Relaxed point defects in BiLa3O6 (I213)

Each is one defect in a periodic cell, named by the atoms that it adds and removes. Nearby atoms may have rearranged, and its site needn't be the most stable one. Unless it was free, the lattice is the bulk crystal's, which may come from another functional.

Bi in place of one O atom (Bi9La24O47, charge +1), loosely relaxed in r2SCAN:
80
Lattice="0 0 -11.3342 0 11.3342 0 11.3342 0 0" pbc="T T T"
La 2.793 11.073 -11.279
La 5.787 2.893 -11.088
La 11.314 8.502 -10.999
O 10.644 1.436 -10.308
O 1.367 6.77 -10.18
O 7.32 4.378 -10.144
O 4.503 9.834 -10.08
O 6.8 7.315 -10.046
O 9.578 9.951 -10.026
O 4.137 1.534 -9.946
O 4.303 4.532 -9.784
O 7.249 1.338 -9.591
O 9.792 7.041 -9.558
O 1.457 9.972 -9.502
Bi 0.578 2.908 -9.016
Bi 8.494 2.919 -8.473
La 6.031 5.72 -8.532
Bi 2.945 8.487 -8.518
Bi 8.41 8.573 -8.536
La 5.466 11.314 -8.535
Bi 3.475 3.001 -8.41
La 10.989 11.162 -8.393
La 0.132 6.003 -8.29
O 4.338 6.849 -7.255
O 6.976 3.811 -7.169
O 6.966 10.105 -7.218
O 9.926 4.581 -7.149
O 1.395 7.615 -7.096
O 9.908 9.41 -7.074
O 3.87 9.832 -7.073
O 9.366 1.425 -7.02
O 1.506 4.334 -7.042
O 4.482 1.406 -6.935
O 7.291 7.036 -6.915
O 0.697 0.363 -6.418
La 5.649 8.484 -5.965
La 11.227 2.729 -5.914
La 2.809 5.98 -5.684
La 2.816 0.214 -5.645
La 8.459 5.405 -5.629
La 8.493 10.983 -5.627
La 5.684 2.789 -5.347
La 0.041 8.604 -5.31
O 4.004 4.294 -4.497
O 9.689 7.062 -4.466
O 7.373 1.388 -4.353
O 6.93 9.639 -4.265
O 1.399 1.888 -4.232
O 9.965 3.842 -4.219
O 4.277 7.474 -4.211
O 1.899 9.888 -4.207
O 1.293 6.897 -4.119
O 6.97 4.409 -4.049
O 10.045 10.106 -3.999
O 4.316 1.289 -3.927
Bi 2.948 2.802 -2.928
Bi 8.4 2.893 -2.895
La 5.339 5.706 -2.856
La 10.965 5.753 -2.883
La 0.419 11.327 -2.879
Bi 2.811 8.47 -2.756
Bi 8.502 8.532 -2.806
La 6.001 11.303 -2.805
O 9.92 1.299 -1.935
O 7.091 6.981 -1.806
O 4.194 10.025 -1.765
O 1.364 4.516 -1.72
O 1.801 1.392 -1.359
O 4.567 4.079 -1.388
O 10.084 7.42 -1.385
O 6.887 1.524 -1.287
O 9.588 4.375 -1.32
O 7.466 9.957 -1.268
O 4.08 6.996 -1.151
O 1.184 9.811 -1.23
La 11.293 2.831 -0.818
La 5.678 8.531 -0.366
La 2.849 5.388 -0.094
La 8.618 0.349 -0.047
La 8.474 6.045 -0.026

Bi in place of one O atom (Bi9La24O47, charge +3), loosely relaxed in r2SCAN:
80
Lattice="0 0 -11.3342 0 11.3342 0 11.3342 0 0" pbc="T T T"
La 2.828 11.035 -11.298
La 5.807 2.909 -11.139
La 0.011 8.431 -11.033
O 1.2 6.51 -10.265
O 10.715 1.474 -10.12
O 7.425 4.319 -10.057
O 9.686 9.986 -10.096
O 4.188 1.568 -9.976
O 6.812 7.349 -10.012
O 4.474 9.759 -10.013
O 4.38 4.584 -9.881
O 7.271 1.355 -9.599
O 1.448 9.9 -9.563
O 9.739 7.095 -9.534
Bi 0.736 2.971 -8.921
La 5.484 11.316 -8.551
Bi 8.441 2.95 -8.509
La 6.046 5.747 -8.524
Bi 2.984 8.501 -8.507
Bi 8.378 8.577 -8.541
La 10.983 11.094 -8.457
Bi 3.613 3.054 -8.447
La 0.068 6.076 -8.238
O 1.247 1.414 -7.506
O 4.357 6.871 -7.287
O 6.964 3.831 -7.156
O 6.961 10.161 -7.199
O 1.533 4.362 -7.132
O 9.921 4.648 -7.081
O 3.821 9.867 -7.083
O 4.552 1.448 -6.984
O 7.364 7.115 -6.974
O 1.384 7.59 -7.042
O 9.945 9.452 -7.04
O 9.66 1.352 -6.929
La 5.655 8.515 -5.97
La 11.149 2.881 -5.871
La 2.792 0.373 -5.747
La 2.851 6.012 -5.686
La 8.423 5.454 -5.58
La 8.49 10.997 -5.616
La 5.698 2.79 -5.338
La 11.322 8.515 -5.265
O 3.937 4.238 -4.509
O 1.681 10.031 -4.476
O 1.276 1.706 -4.376
O 9.671 7.029 -4.371
O 7.413 1.432 -4.332
O 4.398 7.324 -4.336
O 9.952 3.938 -4.162
O 6.895 9.653 -4.249
O 4.269 1.235 -4.025
O 6.95 4.401 -4.026
O 1.394 6.98 -3.933
O 9.97 10.056 -3.944
Bi 2.914 2.795 -2.956
Bi 8.394 2.902 -2.866
La 5.311 5.683 -2.895
Bi 2.839 8.546 -2.854
La 0.41 11.284 -2.889
La 10.976 5.741 -2.789
Bi 8.47 8.523 -2.811
La 5.985 11.323 -2.797
O 9.942 1.312 -1.877
O 1.376 4.393 -1.724
O 6.997 6.934 -1.74
O 4.282 10.137 -1.635
O 4.451 3.96 -1.48
O 1.75 1.322 -1.362
O 10.024 7.429 -1.367
O 1.335 9.592 -1.363
O 6.921 1.561 -1.307
O 3.865 7.101 -1.32
O 9.652 4.383 -1.228
O 7.429 9.952 -1.239
La 11.29 2.779 -0.734
La 5.645 8.523 -0.375
La 2.845 5.389 -0.167
La 8.6 0.316 -0.061
La 8.468 6.064 -0.025

Bi in place of one O atom (Bi9La24O47, charge +5), loosely relaxed in r2SCAN:
80
Lattice="0 0 -11.3342 0 11.3342 0 11.3342 0 0" pbc="T T T"
La 2.841 10.982 -11.301
La 5.718 2.907 -11.193
La 11.297 8.537 -11.051
O 7.014 4.586 -10.277
O 10.014 1.669 -9.988
O 1.171 4.082 -10.012
O 1.728 7.11 -9.966
O 4.114 9.184 -10.022
O 4.44 1.083 -9.882
O 9.466 9.877 -9.911
O 10.023 6.878 -9.828
O 1.194 10.18 -9.83
O 6.934 7.868 -9.733
O 7.02 1.488 -9.195
O 4.406 3.862 -9.075
La 5.679 10.441 -8.886
Bi 2.257 2.852 -8.635
Bi 8.734 2.888 -8.508
La 0.211 5.754 -8.462
La 5.951 5.823 -8.518
Bi 2.656 8.462 -8.497
La 10.971 11.313 -8.485
Bi 8.664 8.426 -8.441
Bi 5.329 2.179 -8.102
O 4.116 7.044 -7.532
O 7.311 9.869 -7.375
O 1.291 1.267 -7.241
O 6.721 3.688 -7.184
O 10.005 4.458 -7.17
O 1.717 4.175 -7.072
O 4.371 10.276 -7.059
O 9.528 1.538 -7.012
O 1.145 7.189 -6.914
O 10.222 9.852 -6.876
O 7.099 6.793 -6.781
La 11.295 2.829 -5.882
La 5.688 8.499 -5.938
La 2.839 0.231 -5.688
La 2.821 5.986 -5.67
La 8.479 5.338 -5.586
La 8.527 11.02 -5.625
La 11.315 8.5 -5.304
La 5.769 2.895 -5.001
O 9.727 6.914 -4.488
O 1.646 10.061 -4.508
O 4.405 7.264 -4.427
O 6.894 9.756 -4.383
O 3.883 4.223 -4.326
O 4.418 1.161 -4.225
O 7.521 1.473 -4.245
O 1.357 1.774 -4.203
O 10.007 3.85 -4.157
O 7.004 4.421 -3.857
O 1.461 7.016 -3.839
O 9.903 10.012 -3.835
Bi 2.819 8.538 -2.885
Bi 8.501 8.506 -2.873
Bi 2.772 2.773 -2.801
Bi 8.552 2.862 -2.763
La 5.249 5.73 -2.828
La 10.991 5.712 -2.834
La 0.358 11.298 -2.819
La 6.02 11.285 -2.826
O 1.424 4.328 -1.808
O 9.944 1.249 -1.697
O 6.907 6.883 -1.625
O 10.013 7.494 -1.488
O 1.354 9.562 -1.457
O 4.423 10.163 -1.523
O 3.782 7.108 -1.379
O 7.504 9.883 -1.337
O 1.656 1.323 -1.2
O 6.904 1.522 -1.22
O 4.366 4.179 -1.179
O 9.762 4.409 -1.18
La 5.651 8.452 -0.458
La 11.29 2.811 -0.394
La 2.71 5.443 -0.153
La 8.534 0.275 -0.069
La 8.486 6.042 -0.071

Bi in place of one O atom (Bi9La24O47, charge -1), loosely relaxed in r2SCAN:
80
Lattice="0 0 -11.3342 0 11.3342 0 11.3342 0 0" pbc="T T T"
La 2.758 11.118 -11.289
La 5.74 2.86 -11.065
La 0.001 8.461 -10.973
O 4.404 1.121 -10.433
O 10.087 1.582 -10.206
O 7.341 4.394 -10.152
O 1.515 6.809 -10.13
O 9.576 9.912 -10.063
O 6.858 7.336 -10.038
O 4.371 9.577 -9.952
O 4.38 4.492 -9.695
O 7.174 1.352 -9.557
O 1.343 9.993 -9.596
O 9.891 6.963 -9.54
Bi 1.286 2.567 -9.242
La 5.344 0.041 -8.591
Bi 8.566 2.86 -8.595
La 6.085 5.702 -8.519
Bi 2.92 8.519 -8.522
Bi 8.458 8.541 -8.527
La 10.941 11.25 -8.476
La 0.25 5.799 -8.299
Bi 3.464 3.593 -7.797
O 4.319 6.967 -7.354
O 6.97 10.136 -7.333
O 10.001 4.527 -7.197
O 9.388 1.42 -7.09
O 7.022 3.867 -7.125
O 9.901 9.472 -7.076
O 4.406 1.63 -7.04
O 1.266 7.45 -6.986
O 3.872 9.929 -7.046
O 7.32 7.043 -6.892
O 1.563 4.447 -6.576
O 0.615 0.284 -6.394
La 11.265 2.745 -6.004
La 5.664 8.532 -6.023
La 2.768 0.273 -5.708
La 8.505 5.351 -5.669
La 8.479 11.011 -5.692
La 2.837 6.137 -5.562
La 5.71 2.851 -5.345
La 0.009 8.605 -5.341
O 9.712 7.035 -4.488
O 7.361 1.398 -4.413
O 3.982 4.306 -4.387
O 1.413 1.892 -4.285
O 10.008 3.85 -4.272
O 6.918 9.689 -4.321
O 1.914 9.922 -4.252
O 4.41 7.464 -4.234
O 4.307 1.3 -3.984
O 7.004 4.417 -4.019
O 1.323 7.007 -3.956
O 9.955 10.08 -3.987
La 0.376 0.008 -2.931
Bi 2.919 2.803 -2.934
Bi 8.427 2.867 -2.908
La 10.97 5.711 -2.884
La 5.344 5.709 -2.819
Bi 8.484 8.528 -2.847
La 5.982 11.33 -2.825
Bi 2.774 8.554 -2.724
O 9.917 1.246 -1.888
O 1.313 4.46 -1.654
O 7.065 6.961 -1.749
O 4.232 10.079 -1.713
O 1.633 1.32 -1.416
O 6.926 1.613 -1.379
O 4.515 4.067 -1.365
O 10.064 7.405 -1.403
O 1.18 9.683 -1.358
O 9.569 4.356 -1.343
O 7.399 9.926 -1.333
O 4.055 6.969 -1.128
La 11.214 2.773 -0.674
La 5.641 8.501 -0.351
La 8.519 0.327 -0.044
La 2.875 5.297 -0.043
La 8.479 6.047 -0.02

Bi in place of one O atom (Bi9La24O47, charge -3), loosely relaxed in r2SCAN:
80
Lattice="0 0 -11.3342 0 11.3342 0 11.3342 0 0" pbc="T T T"
La 8.492 0.347 -11.328
La 5.688 2.904 -11.049
La 11.312 8.465 -10.962
O 4.59 0.913 -10.788
O 10.094 1.562 -10.191
O 1.415 6.794 -10.166
O 7.366 4.409 -10.126
O 6.938 7.438 -9.986
O 4.372 9.517 -9.957
O 9.518 9.902 -10.016
O 4.457 4.936 -9.921
O 1.29 10.005 -9.656
O 7.165 1.306 -9.573
O 9.911 6.944 -9.57
Bi 1.464 2.676 -9.144
La 5.338 0.071 -8.661
Bi 8.51 2.891 -8.52
La 6.098 5.763 -8.507
Bi 2.918 8.483 -8.503
Bi 8.488 8.562 -8.492
La 10.974 11.315 -8.487
Bi 4.073 3.274 -8.182
La 0.226 5.778 -8.248
O 4.312 7.012 -7.388
O 6.975 10.106 -7.429
O 9.851 4.501 -7.336
O 3.805 9.906 -7.071
O 9.374 1.42 -7.046
O 7.04 3.858 -7.049
O 1.288 7.502 -7.016
O 9.936 9.569 -7.019
O 4.621 1.369 -6.809
O 7.259 7.05 -6.79
O 0.702 0.391 -6.498
O 1.072 4.712 -6.206
La 11.268 2.765 -5.965
La 5.606 8.559 -6.021
La 2.792 0.301 -5.679
La 8.482 5.337 -5.657
La 2.835 5.983 -5.658
La 8.435 11.016 -5.7
La 0.037 8.596 -5.35
La 5.678 2.834 -5.285
O 9.767 7.012 -4.533
O 6.809 9.802 -4.366
O 7.414 1.426 -4.334
O 9.962 3.864 -4.265
O 3.932 4.27 -4.347
O 4.411 7.387 -4.299
O 1.826 9.952 -4.291
O 1.36 1.832 -4.223
O 6.982 4.436 -3.988
O 4.312 1.293 -3.881
O 1.38 7.004 -3.931
O 9.898 10.042 -3.94
La 11.007 5.664 -2.955
Bi 2.877 2.803 -2.86
Bi 8.481 8.493 -2.86
La 0.351 11.321 -2.897
La 5.974 0.02 -2.751
Bi 8.417 2.861 -2.845
La 5.308 5.699 -2.832
Bi 2.793 8.514 -2.803
O 9.912 1.268 -1.86
O 1.312 4.391 -1.728
O 7.012 6.905 -1.676
O 4.287 10.027 -1.722
O 10.003 7.482 -1.477
O 1.591 1.266 -1.365
O 4.462 4.042 -1.4
O 1.207 9.599 -1.392
O 6.973 1.689 -1.343
O 9.663 4.402 -1.282
O 7.454 9.892 -1.347
O 3.974 7.03 -1.228
La 11.23 2.753 -0.588
La 5.64 8.484 -0.349
La 2.819 5.374 -0.068
La 8.502 6.047 -0.008
La 2.777 11.036 -0.002

Bi in place of one O atom (Bi9La24O47, charge +2, atomic moments summing to 0.7 μB), loosely relaxed in r2SCAN:
80
Lattice="0 0 -11.3342 0 11.3342 0 11.3342 0 0" pbc="T T T"
La 2.821 11.041 -11.3
La 5.755 2.882 -11.074
La 0.002 8.493 -11.015
O 10.584 1.494 -10.257
O 7.356 4.347 -10.078
O 1.45 6.807 -10.144
O 4.111 1.468 -9.976
O 6.856 7.398 -9.985
O 4.449 9.695 -10.015
O 9.591 9.972 -10.031
O 4.295 4.489 -9.742
O 7.24 1.358 -9.573
O 9.848 7.036 -9.644
O 1.412 9.987 -9.596
Bi 0.523 3.02 -9.107
Bi 8.447 2.938 -8.481
La 6.038 5.739 -8.521
Bi 2.966 8.509 -8.525
Bi 8.444 8.566 -8.533
La 5.464 11.28 -8.55
Bi 3.4 2.915 -8.41
La 11.016 11.187 -8.44
La 0.129 6.095 -8.254
O 4.319 6.898 -7.343
O 7.044 10.08 -7.313
O 1.301 1.161 -7.205
O 1.553 4.373 -7.186
O 6.969 3.839 -7.147
O 9.954 4.673 -7.094
O 3.905 9.879 -7.065
O 4.601 1.447 -6.981
O 9.586 1.409 -6.961
O 1.373 7.592 -6.992
O 10.026 9.537 -7.029
O 7.301 7.041 -6.916
La 11.257 2.863 -5.955
La 5.658 8.5 -5.991
La 2.848 0.304 -5.702
La 2.834 6.026 -5.698
La 8.436 5.414 -5.59
La 8.496 11.004 -5.645
La 5.697 2.793 -5.325
La 0.005 8.541 -5.255
O 3.914 4.244 -4.496
O 7.404 1.414 -4.361
O 9.673 7.039 -4.406
O 1.711 10.001 -4.412
O 1.321 1.779 -4.283
O 4.378 7.344 -4.339
O 6.903 9.672 -4.297
O 9.982 3.889 -4.183
O 4.309 1.271 -3.973
O 6.938 4.411 -4.03
O 1.388 6.952 -3.961
O 9.959 10.074 -3.96
Bi 2.912 2.784 -2.948
Bi 8.404 2.887 -2.888
La 5.307 5.689 -2.88
La 0.404 11.271 -2.89
La 10.967 5.752 -2.835
Bi 2.845 8.519 -2.821
Bi 8.481 8.53 -2.82
La 6.011 11.328 -2.808
O 9.886 1.278 -1.937
O 1.381 4.446 -1.718
O 7.008 6.948 -1.741
O 4.286 10.11 -1.672
O 1.752 1.301 -1.375
O 4.493 4.053 -1.385
O 10.042 7.442 -1.395
O 1.311 9.611 -1.369
O 6.891 1.561 -1.28
O 9.619 4.378 -1.291
O 3.9 7.076 -1.276
O 7.45 9.955 -1.259
La 11.289 2.774 -0.871
La 5.668 8.528 -0.388
La 2.84 5.377 -0.104
La 8.585 0.347 -0.043
La 8.478 6.05 -0.026

Bi in place of one O atom (Bi9La24O47, charge +4, atomic moments summing to 0.8 μB), relaxed in r2SCAN:
80
Lattice="0 0 -11.3342 0 11.3342 0 11.3342 0 0" pbc="T T T"
La 2.828 10.991 -11.315
La 5.779 2.863 -11.112
La 0.013 8.443 -11.049
O 1.201 6.481 -10.22
O 9.779 10.05 -10.137
O 4.034 1.511 -10.015
O 10.557 1.603 -10.046
O 7.48 4.261 -10.009
O 6.795 7.297 -10.043
O 4.496 9.734 -10.007
O 4.382 4.47 -9.783
O 7.135 1.289 -9.699
O 9.74 7.136 -9.531
O 1.469 9.867 -9.549
Bi 0.429 3.009 -8.874
La 5.475 11.287 -8.56
Bi 3.436 2.883 -8.483
Bi 8.305 2.954 -8.458
La 6.003 5.768 -8.524
Bi 3.006 8.509 -8.492
Bi 8.365 8.591 -8.546
La 11.025 11.062 -8.446
La 0.077 6.165 -8.208
O 1.413 1.495 -7.716
O 9.811 4.481 -7.337
O 4.367 6.864 -7.246
O 6.95 10.216 -7.161
O 4.544 1.627 -7.083
O 6.862 3.9 -7.135
O 9.941 9.392 -7.084
O 3.849 9.907 -7.068
O 1.365 4.45 -7.002
O 7.412 7.152 -7.015
O 1.417 7.637 -7.025
O 9.951 1.199 -6.776
La 5.667 8.53 -5.957
La 11.225 2.877 -5.773
La 2.836 0.369 -5.71
La 2.825 6.014 -5.664
La 8.447 5.428 -5.642
La 8.529 11.002 -5.604
La 5.696 2.821 -5.299
La 0.009 8.535 -5.258
O 9.739 6.977 -4.465
O 1.703 10.06 -4.47
O 7.465 1.47 -4.353
O 3.885 4.218 -4.444
O 1.349 1.716 -4.336
O 4.404 7.333 -4.318
O 9.949 3.974 -4.198
O 6.915 9.646 -4.25
O 4.347 1.171 -4.128
O 6.946 4.473 -4.085
O 1.416 7.014 -3.919
O 9.969 10.022 -3.911
Bi 2.938 2.818 -2.879
Bi 8.391 2.897 -2.858
La 5.32 5.701 -2.874
Bi 2.861 8.539 -2.859
La 0.409 11.276 -2.874
La 10.986 5.756 -2.825
Bi 8.461 8.523 -2.818
La 6.001 11.316 -2.827
O 9.924 1.351 -1.902
O 1.462 4.345 -1.802
O 6.997 6.909 -1.706
O 4.316 10.15 -1.634
O 6.923 1.606 -1.355
O 4.465 3.989 -1.425
O 10.022 7.425 -1.38
O 1.332 9.578 -1.374
O 1.686 1.288 -1.307
O 3.853 7.092 -1.279
O 7.484 9.937 -1.273
O 9.711 4.411 -1.229
La 11.304 2.789 -0.763
La 5.665 8.522 -0.379
La 8.582 0.325 -0.061
La 2.867 5.38 -0.124
La 8.484 6.062 -0.02

Bi in place of one O atom (Bi9La24O47, charge -2, atomic moments summing to 0.7 μB), loosely relaxed in r2SCAN:
80
Lattice="0 0 -11.3342 0 11.3342 0 11.3342 0 0" pbc="T T T"
La 2.785 11.055 -11.303
La 5.71 2.887 -11.058
La 11.329 8.456 -10.966
O 4.42 1.084 -10.522
O 10.117 1.562 -10.202
O 1.404 6.753 -10.169
O 7.353 4.409 -10.147
O 6.921 7.402 -10.016
O 4.414 9.566 -9.963
O 9.549 9.908 -10.036
O 4.416 4.824 -9.871
O 7.14 1.314 -9.595
O 1.325 9.984 -9.624
O 9.897 6.965 -9.534
Bi 1.383 2.68 -9.172
La 5.352 0.032 -8.613
Bi 8.524 2.881 -8.539
La 6.117 5.76 -8.526
Bi 2.939 8.466 -8.508
Bi 8.488 8.562 -8.511
La 10.964 11.281 -8.484
La 0.224 5.795 -8.231
Bi 3.844 3.433 -8.087
O 4.323 6.964 -7.364
O 6.98 10.121 -7.36
O 9.866 4.472 -7.329
O 9.37 1.413 -7.069
O 7.019 3.853 -7.1
O 3.822 9.882 -7.063
O 1.323 7.527 -7.023
O 9.93 9.523 -7.044
O 4.508 1.464 -6.907
O 7.292 7.046 -6.833
O 0.657 0.345 -6.458
O 1.099 4.702 -6.206
La 11.257 2.759 -5.95
La 5.637 8.535 -6.01
La 2.777 0.285 -5.698
La 8.489 5.335 -5.675
La 8.467 11.01 -5.691
La 2.822 6.035 -5.602
La 5.695 2.822 -5.316
La 0.039 8.606 -5.349
O 9.786 6.991 -4.556
O 7.416 1.43 -4.356
O 3.949 4.258 -4.38
O 6.855 9.763 -4.356
O 9.942 3.832 -4.257
O 4.425 7.401 -4.273
O 1.855 9.95 -4.272
O 1.379 1.836 -4.235
O 6.978 4.434 -4.03
O 4.324 1.279 -3.946
O 1.384 7.039 -3.906
O 9.93 10.038 -3.947
La 11.009 5.671 -2.955
Bi 2.903 2.79 -2.892
Bi 8.402 2.876 -2.859
Bi 8.489 8.492 -2.858
La 0.362 11.325 -2.897
La 5.988 0.004 -2.797
La 5.329 5.697 -2.833
Bi 2.793 8.543 -2.776
O 9.897 1.278 -1.889
O 1.333 4.391 -1.747
O 7.039 6.911 -1.703
O 4.293 10.085 -1.682
O 10.03 7.459 -1.468
O 1.601 1.278 -1.36
O 4.484 4.043 -1.399
O 1.215 9.613 -1.376
O 7.471 9.891 -1.359
O 6.922 1.633 -1.339
O 9.659 4.403 -1.305
O 4.003 7.02 -1.196
La 11.221 2.761 -0.634
La 5.653 8.494 -0.357
La 2.827 5.362 -0.094
La 8.508 0.343 -0.009
La 8.505 6.046 -0.019

Bi in place of one La atom (Bi9La23O48, charge +2), relaxed in r2SCAN:
80
Lattice="0 0 -11.3342 0 11.3342 0 11.3342 0 0" pbc="T T T"
La 2.837 10.997 -11.25
La 11.315 8.469 -11.022
La 5.633 2.765 -10.933
O 7.145 4.357 -10.176
O 1.499 6.847 -10.233
O 10.063 1.569 -10.052
O 9.547 9.889 -10.021
O 4.805 10.016 -10.005
O 3.675 1.539 -9.865
O 1.342 3.789 -9.855
O 6.971 7.447 -9.871
O 9.94 6.895 -9.661
O 1.349 10.014 -9.681
O 6.933 1.122 -9.643
O 4.128 4.338 -9.437
La 10.997 11.306 -8.557
Bi 2.768 2.911 -8.472
La 6.015 5.625 -8.467
La 0.332 5.706 -8.55
Bi 8.49 8.448 -8.548
Bi 5.461 11.325 -8.47
Bi 8.593 2.863 -8.408
Bi 2.887 8.403 -8.393
O 1.402 1.449 -7.582
O 7.029 10.05 -7.515
O 9.976 4.375 -7.397
O 4.269 6.903 -7.376
O 7.027 3.85 -7.087
O 1.37 7.442 -7.116
O 9.599 1.462 -6.975
O 4.09 2.266 -6.992
O 1.774 4.28 -7.04
O 3.765 9.814 -6.96
O 7.265 6.952 -6.88
O 10.19 9.806 -6.918
La 11.328 2.854 -5.984
La 5.663 8.487 -6.017
La 2.825 0.366 -5.724
La 8.535 10.984 -5.661
La 8.488 5.334 -5.633
La 2.885 5.985 -5.59
La 5.672 2.869 -5.315
La 0.047 8.524 -5.292
O 9.789 6.94 -4.497
O 1.277 1.677 -4.352
O 4.504 7.243 -4.358
O 6.879 9.77 -4.449
O 1.709 10.019 -4.37
O 4.469 1.085 -4.289
O 7.548 1.462 -4.309
O 3.859 4.225 -4.263
O 10.034 3.888 -4.244
O 6.93 4.486 -4.08
O 1.423 6.924 -3.966
O 9.934 9.995 -3.885
Bi 8.509 8.455 -2.868
La 6.019 11.316 -2.882
La 0.369 -0.001 -2.835
Bi 8.472 2.806 -2.799
Bi 2.889 2.854 -2.755
La 5.338 5.683 -2.789
La 11.016 5.657 -2.839
Bi 2.849 8.581 -2.771
O 9.893 1.339 -1.801
O 1.496 4.288 -1.802
O 4.316 10.091 -1.674
O 6.996 6.892 -1.608
O 9.998 7.472 -1.478
O 1.355 9.554 -1.388
O 7.485 9.878 -1.389
O 6.857 1.615 -1.31
O 4.402 3.931 -1.306
O 1.61 1.244 -1.187
O 3.961 7.075 -1.181
O 9.863 4.423 -1.116
La 11.328 2.765 -0.332
La 5.734 8.54 -0.341
La 8.457 0.299 -0.013
La 2.843 5.32 -0.026
La 8.484 5.974 -0.011

Bi in place of one La atom (Bi9La23O48, charge +1, atomic moments summing to 0.9 μB), loosely relaxed in r2SCAN:
80
Lattice="0 0 -11.3342 0 11.3342 0 11.3342 0 0" pbc="T T T"
La 2.854 10.986 -11.263
La 11.331 8.474 -11.006
La 5.646 2.791 -10.947
O 7.223 4.341 -10.152
O 1.556 6.912 -10.178
O 10.076 1.573 -10.047
O 9.538 9.879 -10.02
O 4.791 9.965 -10.007
O 3.811 1.458 -9.906
O 1.262 3.917 -9.939
O 6.978 7.44 -9.881
O 6.93 1.102 -9.686
O 9.971 6.885 -9.684
O 1.344 10.04 -9.686
O 4.205 4.379 -9.542
Bi 5.427 0.004 -8.512
Bi 2.789 2.876 -8.477
La 6.02 5.626 -8.488
La 0.345 5.685 -8.544
Bi 8.491 8.458 -8.536
La 10.997 11.311 -8.536
Bi 8.575 2.863 -8.405
Bi 2.878 8.401 -8.399
O 7.048 10.029 -7.516
O 1.351 1.353 -7.447
O 9.945 4.357 -7.42
O 4.26 6.887 -7.384
O 7.008 3.855 -7.082
O 1.373 7.481 -7.105
O 9.581 1.445 -6.967
O 4.155 2.133 -6.959
O 1.671 4.327 -6.941
O 7.262 6.95 -6.875
O 3.781 9.829 -6.946
O 10.167 9.782 -6.928
La 0.004 2.846 -5.984
La 5.656 8.491 -6.035
La 2.832 0.369 -5.71
La 8.514 10.979 -5.675
La 8.487 5.325 -5.643
La 2.86 5.992 -5.594
La 5.663 2.856 -5.302
La 0.039 8.532 -5.296
O 9.79 6.942 -4.51
O 4.502 7.248 -4.366
O 6.867 9.759 -4.446
O 1.675 10.033 -4.377
O 7.527 1.454 -4.327
O 1.288 1.708 -4.297
O 3.852 4.233 -4.277
O 4.432 1.127 -4.188
O 10.026 3.892 -4.246
O 6.936 4.498 -4.074
O 1.431 6.955 -3.937
O 9.925 9.998 -3.885
La 11.012 5.654 -2.851
Bi 8.513 8.457 -2.869
La 6.027 11.322 -2.874
La 0.367 0.006 -2.821
Bi 2.881 2.844 -2.777
Bi 8.477 2.809 -2.802
La 5.328 5.684 -2.796
Bi 2.852 8.574 -2.783
O 9.89 1.331 -1.809
O 1.475 4.3 -1.807
O 4.337 10.101 -1.66
O 6.996 6.886 -1.609
O 10.01 7.47 -1.48
O 1.355 9.544 -1.398
O 7.494 9.87 -1.385
O 6.874 1.62 -1.321
O 4.41 3.955 -1.317
O 1.612 1.246 -1.168
O 9.823 4.408 -1.162
O 3.943 7.098 -1.209
La 11.325 2.785 -0.338
La 5.734 8.532 -0.348
La 8.468 0.301 -0.008
La 2.836 5.313 -0.011
La 8.497 5.983 -0.008
